Relaxed point defects in HfZrO4 (P-4m2)

Each is one defect in a periodic cell, named by the atoms that it adds and removes. Nearby atoms may have rearranged, and its site needn't be the most stable one. Unless it was free, the lattice is the bulk crystal's, which may come from another functional.

Er in place of one Zr atom (ErHf10O40Zr9, atomic moments summing to 0.9 μB), loosely relaxed in r2SCAN:
60
Lattice="3.5889 7.1778 -5.2154 3.5889 7.1778 5.2154 7.1778 -3.5889 -5.2154" pbc="T T T"
O 8.938 3.623 -8.84
Zr 8.936 1.801 -7.847
Zr 8.936 5.414 -7.844
O 7.201 5.408 -6.756
O 10.694 5.4 -6.753
O 7.153 1.75 -6.744
O 8.954 3.511 -6.24
O 8.967 7.257 -6.221
Hf 10.792 7.318 -5.251
Hf 7.198 0.039 -5.194
Hf 7.193 3.593 -5.212
Hf 7.179 7.148 -5.206
O 10.738 5.368 -4.575
O 7.149 -1.793 -4.256
O 7.135 1.827 -4.174
O 3.479 5.368 -4.202
O 7.272 5.361 -4.175
O 7.232 8.934 -4.165
O 10.798 9.033 -4.175
O 8.968 0.07 -3.736
O 9.066 3.561 -3.653
O 5.373 7.07 -3.749
O 12.439 7.148 -3.661
O 5.368 0.032 -3.632
O 5.354 3.615 -3.634
O 9.08 7.158 -3.624
O 9.017 10.754 -3.599
Zr 5.403 1.819 -2.571
Zr 9.007 1.771 -2.608
Zr 5.358 5.396 -2.602
Zr 8.908 5.357 -2.573
Zr 8.981 8.95 -2.6
Er 5.428 8.954 -2.62
O 10.783 5.301 -1.76
O 7.208 1.792 -1.554
O 7.139 5.341 -1.551
O 3.571 5.361 -1.56
O 3.6 1.823 -1.52
O 7.285 8.953 -1.45
O 1.833 0.016 -1.048
O 1.785 3.552 -1.043
O 5.382 3.554 -0.978
O 8.963 3.627 -0.99
O 5.392 7.13 -1.037
O 8.984 7.06 -0.985
O 5.425 10.814 -1.033
O 8.993 10.844 -0.989
Hf 3.563 3.524 0.01
Hf 7.178 3.652 0.025
Hf 3.594 7.016 -0.038
Hf 7.184 7.231 -0.002
Hf 7.199 10.756 0
O 3.667 5.312 1.037
O 7.147 5.434 1.039
O 7.157 8.994 1.08
O 5.318 7.208 1.539
Zr 5.394 5.398 2.601
Zr 5.462 8.975 2.625
O 3.608 5.444 3.654
Hf 3.615 7.162 5.19

Er in place of one Zr atom (ErHf24O96Zr23, charge -1), relaxed in r2SCAN:
144
Lattice="0 -7.1778 -10.4308 7.1778 10.7667 0 7.1778 -10.7667 0" pbc="T T T"
Hf 7.198 -14.355 -10.427
Hf 3.592 -10.768 -10.429
Hf 3.569 -7.179 -10.427
Hf 10.77 -7.177 -10.43
Hf 3.566 -3.589 -10.429
Hf 7.172 -3.586 -10.423
Hf 10.771 -3.586 -10.424
Hf 7.174 -0.001 -10.429
O 7.134 -16.151 -9.429
O 7.137 -12.555 -9.432
O 3.63 -8.979 -9.432
O 7.181 -8.975 -9.428
O 10.763 -8.976 -9.428
O 3.633 -5.383 -9.429
O 7.195 -5.384 -9.427
O 10.748 -5.383 -9.428
O 3.63 -1.789 -9.433
O 7.18 -1.79 -9.415
O 10.762 -1.79 -9.415
O 7.136 1.79 -9.433
O 1.795 -7.254 -8.952
O 1.795 -3.514 -8.954
O 5.384 -10.767 -8.855
O 8.972 -10.779 -8.87
O 8.972 -7.181 -8.855
O 5.382 0.001 -8.855
O 8.971 0.013 -8.861
O 5.402 -7.175 -8.847
O 12.54 -7.173 -8.848
O 5.402 -3.592 -8.845
O 8.971 -3.584 -8.847
O 12.542 -3.59 -8.846
Zr 5.38 -12.56 -7.82
Zr 8.972 -12.576 -7.836
Zr 5.383 -8.972 -7.823
Zr 8.971 -8.982 -7.831
Er 1.793 -5.383 -7.821
Zr 5.374 -5.385 -7.812
Zr 8.971 -5.384 -7.824
Zr 12.568 -5.383 -7.812
Zr 5.386 -1.794 -7.821
Zr 8.971 -1.783 -7.821
Zr 5.381 1.796 -7.824
Zr 8.97 1.811 -7.831
O 7.179 -12.55 -6.8
O 3.586 -8.982 -6.798
O 7.186 -8.986 -6.795
O 10.756 -8.987 -6.795
O 7.175 -5.384 -6.785
O 10.768 -5.383 -6.785
O 3.587 -1.784 -6.8
O 7.186 -1.78 -6.787
O 10.757 -1.78 -6.787
O 7.177 1.785 -6.798
O 3.67 -5.385 -6.694
O 7.095 5.384 -6.694
O 5.382 -10.766 -6.221
O 8.971 -10.766 -6.231
O 5.396 -7.221 -6.214
O 8.971 -7.181 -6.233
O 1.793 -3.55 -6.217
O 8.971 -3.586 -6.221
O 5.397 -3.546 -6.214
O 12.546 -3.545 -6.214
O 5.383 0.001 -6.221
O 8.971 0.001 -6.216
O 5.368 3.546 -6.214
O 8.971 3.55 -6.214
Hf 7.181 -10.776 -5.224
Hf 3.592 -7.156 -5.218
Hf 7.183 -7.181 -5.216
Hf 10.759 -7.182 -5.215
Hf 3.592 -3.611 -5.221
Hf 7.181 -3.581 -5.21
Hf 10.762 -3.581 -5.21
Hf 3.584 -0.009 -5.224
Hf 7.178 0.011 -5.216
Hf 10.765 0.011 -5.217
Hf 7.172 3.61 -5.219
Hf 7.173 7.155 -5.22
O 7.171 -12.568 -4.213
O 7.181 -8.977 -4.211
O 3.586 -5.383 -4.163
O 7.182 -5.382 -4.209
O 10.76 -5.383 -4.209
O 3.593 -1.801 -4.213
O 7.181 -1.787 -4.205
O 10.762 -1.786 -4.205
O 3.584 1.789 -4.211
O 7.175 1.803 -4.209
O 10.768 1.803 -4.209
O 7.179 5.382 -4.162
O 8.971 -7.179 -3.661
O 1.793 -0.008 -3.664
O 5.393 -7.174 -3.635
O 1.793 -3.594 -3.64
O 5.392 -3.591 -3.636
O 8.972 -3.583 -3.641
O 12.551 -3.592 -3.636
O 5.381 0.002 -3.638
O 8.972 0.009 -3.637
O 12.562 0.002 -3.638
O 5.372 3.592 -3.635
O 8.972 3.595 -3.634
Zr 5.383 -8.971 -2.606
Zr 8.971 -8.979 -2.621
Zr 5.381 -5.384 -2.598
Zr 8.971 -5.386 -2.618
Zr 1.794 -1.796 -2.621
Zr 5.38 -1.791 -2.61
Zr 8.972 -1.787 -2.605
Zr 12.563 -1.791 -2.61
Zr 5.382 1.795 -2.606
Zr 8.971 1.802 -2.607
Zr 5.384 5.382 -2.598
Zr 8.971 5.385 -2.592
O 7.179 -8.973 -1.581
O 3.591 -5.384 -1.554
O 7.183 -5.379 -1.577
O 10.76 -5.38 -1.577
O 3.584 -1.798 -1.581
O 7.175 -1.793 -1.576
O 10.767 -1.793 -1.577
O 3.586 1.795 -1.58
O 7.176 1.796 -1.573
O 10.767 1.796 -1.574
O 7.174 5.383 -1.554
O 7.182 8.968 -1.581
O 8.97 -7.186 -1.054
O 1.795 0.009 -1.053
O 5.386 -7.176 -1.002
O 5.383 -3.588 -1.011
O 8.972 -3.585 -1.013
O 5.379 -0.001 -1.005
O 8.972 -0.001 -1.006
O 12.564 -0.001 -1.005
O 5.38 3.59 -1.002
O 8.971 3.589 -1.001
O 5.382 7.179 -1.011
O 8.972 7.176 -1.007
Hf 7.176 -3.59 -0.003
Hf 10.767 -3.59 -0.003
Hf 0.02 0 0
Hf 7.173 0.001 0.001

Er in place of one Zr atom (ErHf24O96Zr23, charge +1), relaxed in r2SCAN:
144
Lattice="0 -7.1778 -10.4308 7.1778 10.7667 0 7.1778 -10.7667 0" pbc="T T T"
Hf 3.601 -10.744 -10.42
Hf 7.202 -10.733 -10.406
Hf 7.198 -7.188 -10.409
Hf 10.782 -3.539 -10.429
O 7.112 -16.15 -9.482
O 7.194 -1.786 -9.469
O 7.12 -12.55 -9.402
O 3.668 -8.966 -9.408
O 7.202 -8.978 -9.395
O 10.71 -9.009 -9.413
O 3.688 -5.386 -9.426
O 7.209 -5.377 -9.402
O 10.705 -5.384 -9.407
O 3.664 -1.796 -9.423
O 10.717 -1.753 -9.408
O 7.125 1.775 -9.403
O 1.799 -7.253 -9.012
O 1.803 -3.517 -9.015
O 8.955 -10.812 -8.851
O 12.438 -7.2 -8.901
O 5.436 -3.588 -8.852
O 12.434 -3.568 -8.895
O 5.37 0.011 -8.853
O 8.971 0.046 -8.851
O 5.385 -10.772 -8.835
O 5.448 -7.176 -8.833
O 8.958 -7.184 -8.842
O 8.966 -3.577 -8.843
O 7.109 -16.149 -8.006
Er 2.067 -5.384 -7.862
Zr 5.447 -5.378 -7.85
Zr 8.884 -5.381 -7.852
Zr 12.237 -5.382 -7.894
Zr 5.399 -12.567 -7.841
Zr 8.957 -12.603 -7.842
Zr 5.376 -8.972 -7.784
Zr 8.993 -8.991 -7.806
Zr 5.368 -1.792 -7.808
Zr 9.008 -1.773 -7.811
Zr 5.393 1.798 -7.847
Zr 8.961 1.835 -7.837
O 7.194 -9.054 -6.772
O 3.548 -8.908 -6.776
O 10.817 -8.879 -6.776
O 3.548 -1.866 -6.793
O 10.817 -1.896 -6.775
O 7.192 -1.706 -6.817
O 7.176 -12.57 -6.743
O 7.166 -5.384 -6.724
O 10.61 -5.383 -6.715
O 7.173 1.795 -6.747
O 3.81 -5.379 -6.643
O 12.633 -3.776 -6.26
O 1.751 -3.691 -6.257
O 8.93 3.686 -6.253
O 5.456 3.774 -6.262
O 5.361 -10.744 -6.206
O 9.013 -10.736 -6.226
O 5.424 -7.3 -6.188
O 8.951 -7.243 -6.221
O 5.425 -3.466 -6.202
O 8.949 -3.523 -6.206
O 5.359 -0.025 -6.22
O 9.017 -0.036 -6.206
Hf 7.185 -0.068 -5.261
Hf 7.186 -14.232 -5.15
Hf 7.193 -10.688 -5.242
Hf 3.596 -7.165 -5.228
Hf 7.195 -7.17 -5.184
Hf 10.781 -7.178 -5.241
Hf 3.594 -3.611 -5.235
Hf 7.185 -3.589 -5.194
Hf 10.785 -3.581 -5.235
Hf 3.592 -0.004 -5.168
Hf 10.777 0.023 -5.151
Hf 7.188 3.458 -5.147
O 7.199 5.379 -4.48
O 7.194 -12.458 -4.159
O 3.524 -5.387 -4.152
O 7.212 -5.371 -4.17
O 10.853 -5.38 -4.193
O 3.556 -1.823 -4.201
O 7.198 -1.806 -4.178
O 10.853 -1.806 -4.196
O 7.189 1.678 -4.158
O 3.645 1.816 -4.203
O 10.748 1.83 -4.182
O 7.209 -8.95 -4.147
O 9.037 -7.16 -3.676
O 1.725 -3.572 -3.651
O 12.664 -3.56 -3.652
O 1.861 0.033 -3.664
O 5.482 3.557 -3.654
O 5.382 -7.156 -3.633
O 5.364 -3.608 -3.637
O 9.05 -3.584 -3.644
O 5.342 -0.042 -3.627
O 9.056 -0.029 -3.618
O 12.544 0.053 -3.624
O 8.893 3.559 -3.639
Zr 5.393 5.383 -2.662
Zr 9.008 -8.951 -2.611
Zr 5.405 -8.942 -2.563
Zr 5.393 -5.386 -2.579
Zr 9.025 -5.378 -2.625
Zr 1.834 -1.77 -2.633
Zr 5.403 -1.818 -2.594
Zr 8.994 -1.804 -2.584
Zr 12.573 -1.755 -2.609
Zr 5.413 1.76 -2.595
Zr 8.993 1.771 -2.578
Zr 9.011 5.376 -2.638
O 7.191 5.413 -1.669
O 7.221 -5.43 -1.558
O 10.813 -5.373 -1.574
O 3.615 -1.799 -1.558
O 10.784 -1.765 -1.554
O 3.617 1.787 -1.566
O 7.215 9.018 -1.551
O 7.217 -8.947 -1.494
O 3.595 -5.403 -1.549
O 7.196 -1.831 -1.547
O 7.195 1.79 -1.54
O 10.79 1.796 -1.542
O 9.032 -7.162 -1.095
O 1.837 0 -1.091
O 5.402 -7.155 -1.016
O 5.405 -3.621 -0.997
O 8.994 -3.609 -1.005
O 5.416 -0.015 -1.001
O 8.975 -0.008 -0.999
O 12.589 -0.007 -1.022
O 5.411 3.598 -1.026
O 8.98 3.599 -1.013
O 5.405 7.212 -1.023
O 8.993 7.19 -1.017
Hf 7.255 -7.059 -0.083
Hf 0.071 -0.123 -0.076
Hf 10.802 -3.607 0
Hf 3.605 -0.019 -0.02
Hf 10.793 -0.045 -0.003
Hf 3.62 3.607 -0.022
Hf 7.194 3.589 -0.016
Hf 7.198 7.158 -0.021
